Relaxed structures: Fm-3m CaF2(111) on R-3m Ba3As2O8(0001)

7 cells of CaF2(111) on 3 of Ba3As2O8(0001), with [12-3] along [10-10]; the film is strained by −1.9% and −1.9% in the plane and +2.1% along its normal. The learned potential PET-MAD placed the film on the substrate, for up to three pairs of terminations. DFT then relaxed up to 6 Å on each side of the interface, with the rest of the substrate held and the rest of the film rigid, and the same atoms of each slab alone.

The interface (18 As, 27 Ba, 42 Ca, 84 F and 72 O atoms), relaxed in r2SCAN+rVV10:
243
Lattice="0 9.9625 0 -8.6278 -4.9813 0 0 0 53.76" pbc="T T F"
Ba -5.747 -0.002 7.093
Ba -8.623 4.979 7.093
Ba -2.872 4.979 7.093
O -7.117 -2.513 7.531
O -2.89 0.076 7.521
O -7.248 2.444 7.528
O -1.496 2.444 7.528
O -4.241 2.469 7.531
O -5.766 5.057 7.521
O -0.015 5.057 7.521
O -4.372 7.425 7.528
O -1.365 7.45 7.531
As -2.875 1.66 8.121
As -5.751 6.641 8.121
As 0.001 6.641 8.121
O -5.752 -0.003 9.549
O -2.876 4.978 9.549
O 0 9.959 9.549
Ba -8.626 -1.656 9.607
Ba -2.874 -1.656 9.607
Ba -5.75 3.325 9.607
O -2.876 1.651 9.817
O -5.752 6.632 9.817
O 0 6.632 9.817
As -5.752 0 11.242
As 0 0 11.242
As -2.876 4.981 11.242
O -7.14 -0.802 11.798
O -4.364 -0.801 11.798
O -1.388 -0.801 11.798
O -5.752 1.603 11.798
O 0 1.603 11.798
O -7.24 4.18 11.798
O -4.264 4.18 11.798
O -1.488 4.18 11.798
O -2.876 6.584 11.798
Ba -5.752 -3.321 12.366
Ba -2.876 1.66 12.366
Ba 0 6.642 12.366
Ba -2.876 -1.66 14.013
Ba -5.752 3.321 14.013
Ba 0 3.321 14.013
O -7.24 -4.18 14.581
O -5.752 -1.603 14.581
O -7.14 0.801 14.581
O -4.364 0.802 14.581
O -1.388 0.801 14.581
O -2.876 3.378 14.581
O -4.264 5.783 14.581
O -1.488 5.783 14.581
O 0 8.36 14.581
As -5.752 0 15.161
As 0 0 15.161
As -2.876 4.981 15.161
O -2.876 -1.66 16.592
O -5.752 3.321 16.592
O 0 3.321 16.592
Ba -5.752 -3.321 16.723
Ba -2.876 1.66 16.723
Ba 0 6.642 16.723
O -5.752 0 16.855
O 0 0 16.855
O -2.876 4.981 16.855
As -2.876 -1.66 18.286
As -5.752 3.321 18.286
As 0 3.321 18.286
O -7.24 -2.462 18.866
O -4.264 -2.462 18.866
O -2.876 -0.057 18.866
O -7.14 2.519 18.866
O -4.364 2.519 18.866
O -1.388 2.519 18.866
O -5.752 4.924 18.866
O 0 4.924 18.866
O -1.488 7.501 18.866
Ba -5.752 0 19.434
Ba 0 0 19.434
Ba -2.876 4.981 19.434
Ba -5.752 -3.321 21.081
Ba -2.876 1.66 21.081
Ba 0 6.642 21.081
O -7.241 -0.858 21.631
O -5.759 1.715 21.635
O -7.141 4.121 21.629
O -4.367 4.118 21.634
O -1.383 4.122 21.633
O -2.874 6.709 21.635
O -8.623 -3.268 21.656
O -4.263 -0.863 21.656
O -1.486 9.1 21.668
As -8.625 -1.661 22.188
As -2.876 -1.66 22.215
As -5.756 3.318 22.18
O -2.841 1.558 23.633
O -5.813 -3.338 23.681
O -0.003 6.772 23.726
Ba -5.754 -0.015 23.846
Ba -2.872 5.024 23.824
O -8.622 -1.622 23.874
O -5.759 3.318 23.867
Ba -8.61 4.944 23.863
O -2.896 8.265 23.905
As -2.852 1.641 25.32
As -5.76 6.628 25.374
As -0.01 6.659 25.419
O -2.874 3.248 25.843
O -4.222 0.86 25.941
O -4.384 5.817 25.933
O -5.73 -1.748 25.968
O -7.271 0.838 25.966
O -1.472 0.901 25.964
O -7.114 5.842 26.027
O -1.4 5.851 25.952
O -0.001 8.207 26.127
Ba -5.693 3.291 26.312
Ba -0.025 3.336 26.325
Ba -2.898 -1.666 26.388
F -7.881 -2.409 28.885
F -1.779 -0.446 28.923
F -6.474 3.847 28.879
F -4.045 6.867 28.915
F -2.893 3.17 29.025
F -0.407 5.998 28.984
F -5.321 0.377 29.122
Ca -6.163 6.073 29.602
Ca -0.013 8.163 29.629
Ca -2.466 5.329 29.744
Ca -7.383 -0.313 29.833
Ca -1.267 1.73 29.773
Ca -3.743 -1.065 29.937
Ca -4.893 2.471 29.915
F -8.196 -4.65 30.459
F -5.805 -1.838 30.606
F -7.008 1.835 30.622
F -0.825 3.884 30.609
F -4.549 4.683 30.566
F -2.039 7.459 30.617
F -3.255 1.051 30.694
F -1.208 1.748 32.144
F -2.476 5.323 32.138
F -6.19 6.035 32.137
F -0.007 8.204 32.139
F -3.724 -1.085 32.211
F -7.392 -0.345 32.161
F -4.923 2.5 32.194
Ca -8.21 -4.641 32.946
Ca -5.781 -1.804 32.989
Ca -3.277 1.062 33.022
Ca -7.004 1.794 32.982
Ca -0.83 3.903 32.96
Ca -4.531 4.647 32.964
Ca -2.042 7.458 32.968
F -7.821 -2.497 33.79
F -1.643 -0.365 33.794
F -5.354 0.355 33.79
F -2.874 3.201 33.786
F -6.575 3.913 33.794
F -0.417 6.039 33.784
F -4.114 6.753 33.79
F -8.222 -4.631 35.351
F -5.757 -1.784 35.351
F -3.292 1.062 35.351
F -6.989 1.774 35.351
F -0.827 3.909 35.351
F -4.524 4.62 35.351
F -2.059 7.467 35.351
Ca -7.811 -2.496 36.166
Ca -1.648 -0.361 36.166
Ca -5.346 0.35 36.166
Ca -2.88 3.197 36.166
Ca -6.578 3.908 36.166
Ca -0.415 6.043 36.166
Ca -4.113 6.755 36.166
F -3.703 -1.073 36.982
F -7.4 -0.361 36.982
F -1.237 1.774 36.982
F -4.935 2.485 36.982
F -2.47 5.332 36.982
F -6.168 6.043 36.982
F -0.005 8.178 36.982
F -7.811 -2.496 38.548
F -1.649 -0.361 38.548
F -5.346 0.35 38.548
F -2.881 3.197 38.548
F -6.579 3.909 38.548
F -0.416 6.043 38.548
F -4.114 6.755 38.548
Ca -3.702 -1.073 39.364
Ca -7.4 -0.361 39.364
Ca -1.237 1.774 39.364
Ca -4.935 2.485 39.364
Ca -2.47 5.332 39.364
Ca -6.167 6.043 39.364
Ca -0.004 8.178 39.364
F -8.222 -4.631 40.179
F -5.757 -1.784 40.179
F -3.292 1.062 40.179
F -6.989 1.774 40.179
F -0.827 3.909 40.179
F -4.524 4.62 40.179
F -2.059 7.467 40.179
F -3.703 -1.073 41.745
F -7.4 -0.362 41.745
F -1.237 1.773 41.745
F -4.935 2.485 41.745
F -2.47 5.331 41.745
F -6.168 6.043 41.745
F -0.005 8.177 41.745
Ca -8.224 -4.631 42.567
Ca -5.759 -1.784 42.567
Ca -3.293 1.062 42.567
Ca -6.991 1.774 42.567
Ca -0.828 3.909 42.567
Ca -4.526 4.62 42.567
Ca -2.061 7.467 42.567
F -7.81 -2.495 43.38
F -1.647 -0.36 43.38
F -5.345 0.352 43.38
F -2.88 3.198 43.38
F -6.577 3.91 43.38
F -0.415 6.045 43.38
F -4.112 6.756 43.38
F -8.22 -4.63 44.923
F -5.754 -1.783 44.923
F -3.289 1.063 44.923
F -6.987 1.775 44.923
F -0.824 3.91 44.923
F -4.522 4.621 44.923
F -2.057 7.468 44.923
Ca -7.809 -2.496 45.746
Ca -1.646 -0.361 45.746
Ca -5.344 0.35 45.746
Ca -2.879 3.197 45.746
Ca -6.576 3.908 45.746
Ca -0.414 6.043 45.746
Ca -4.111 6.755 45.746
F -3.7 -1.069 46.59
F -7.397 -0.357 46.59
F -1.235 1.777 46.59
F -4.932 2.489 46.59
F -2.467 5.335 46.59
F -6.165 6.047 46.59
F -0.002 8.182 46.59

The strained slab of Fm-3m CaF2(111) alone (42 Ca and 84 F atoms), relaxed in r2SCAN+rVV10:
126
Lattice="0 9.9625 0 -8.6278 -4.9813 0 0 0 30.72" pbc="T T F"
F -7.805 -2.498 6.56
F -1.643 -0.363 6.56
F -5.34 0.348 6.56
F -2.875 3.195 6.56
F -6.573 3.906 6.56
F -0.41 6.041 6.559
F -4.107 6.753 6.56
Ca -3.697 -1.075 7.393
Ca -7.395 -0.363 7.393
Ca -1.232 1.772 7.393
Ca -4.93 2.483 7.393
Ca -2.465 5.33 7.392
Ca -6.162 6.041 7.392
Ca 0 8.176 7.392
F -8.216 -4.633 8.211
F -5.752 -1.787 8.211
F -3.286 1.06 8.211
F -6.984 1.772 8.211
F -0.821 3.906 8.211
F -4.519 4.618 8.211
F -2.054 7.464 8.211
F -3.699 -1.075 9.754
F -7.396 -0.363 9.754
F -1.233 1.772 9.754
F -4.931 2.483 9.754
F -2.466 5.33 9.754
F -6.164 6.041 9.754
F -0.001 8.176 9.754
Ca -8.218 -4.633 10.572
Ca -5.753 -1.786 10.572
Ca -3.288 1.06 10.572
Ca -6.986 1.772 10.572
Ca -0.823 3.907 10.572
Ca -4.521 4.618 10.572
Ca -2.056 7.465 10.572
F -7.808 -2.498 11.386
F -1.645 -0.363 11.385
F -5.343 0.349 11.385
F -2.877 3.195 11.385
F -6.575 3.907 11.385
F -0.412 6.042 11.385
F -4.11 6.753 11.385
F -8.221 -4.632 12.947
F -5.755 -1.786 12.947
F -3.29 1.06 12.947
F -6.988 1.772 12.947
F -0.825 3.907 12.947
F -4.523 4.619 12.947
F -2.058 7.465 12.947
Ca -7.809 -2.498 13.762
Ca -1.646 -0.363 13.762
Ca -5.344 0.349 13.762
Ca -2.879 3.195 13.762
Ca -6.577 3.907 13.762
Ca -0.414 6.042 13.762
Ca -4.112 6.753 13.762
F -3.701 -1.074 14.577
F -7.399 -0.363 14.577
F -1.236 1.772 14.577
F -4.934 2.484 14.577
F -2.469 5.33 14.577
F -6.166 6.042 14.577
F -0.003 8.177 14.577
F -7.81 -2.498 16.144
F -1.647 -0.363 16.144
F -5.345 0.349 16.144
F -2.88 3.195 16.144
F -6.577 3.907 16.144
F -0.414 6.042 16.144
F -4.112 6.753 16.144
Ca -3.701 -1.075 16.959
Ca -7.398 -0.363 16.959
Ca -1.236 1.772 16.959
Ca -4.933 2.484 16.959
Ca -2.468 5.33 16.959
Ca -6.166 6.042 16.959
Ca -0.003 8.176 16.959
F -8.22 -4.632 17.775
F -5.755 -1.786 17.775
F -3.29 1.06 17.775
F -6.988 1.772 17.775
F -0.825 3.907 17.775
F -4.523 4.619 17.775
F -2.058 7.465 17.775
F -3.701 -1.075 19.341
F -7.399 -0.364 19.341
F -1.236 1.771 19.341
F -4.934 2.483 19.341
F -2.469 5.329 19.341
F -6.166 6.041 19.341
F -0.003 8.176 19.341
Ca -8.222 -4.632 20.163
Ca -5.757 -1.786 20.163
Ca -3.292 1.061 20.163
Ca -6.99 1.772 20.163
Ca -0.827 3.907 20.163
Ca -4.525 4.619 20.163
Ca -2.059 7.465 20.163
F -7.809 -2.497 20.976
F -1.646 -0.362 20.976
F -5.343 0.35 20.976
F -2.878 3.196 20.976
F -6.576 3.908 20.976
F -0.413 6.043 20.976
F -4.111 6.755 20.976
F -8.218 -4.631 22.519
F -5.753 -1.785 22.519
F -3.288 1.062 22.519
F -6.986 1.773 22.519
F -0.823 3.908 22.519
F -4.52 4.62 22.519
F -2.055 7.466 22.519
Ca -7.807 -2.498 23.342
Ca -1.645 -0.363 23.342
Ca -5.342 0.348 23.342
Ca -2.877 3.195 23.342
Ca -6.575 3.906 23.342
Ca -0.412 6.041 23.342
Ca -4.11 6.753 23.342
F -3.698 -1.071 24.186
F -7.396 -0.359 24.186
F -1.233 1.776 24.186
F -4.931 2.487 24.186
F -2.466 5.334 24.186
F -6.163 6.045 24.186
F -0.001 8.18 24.186
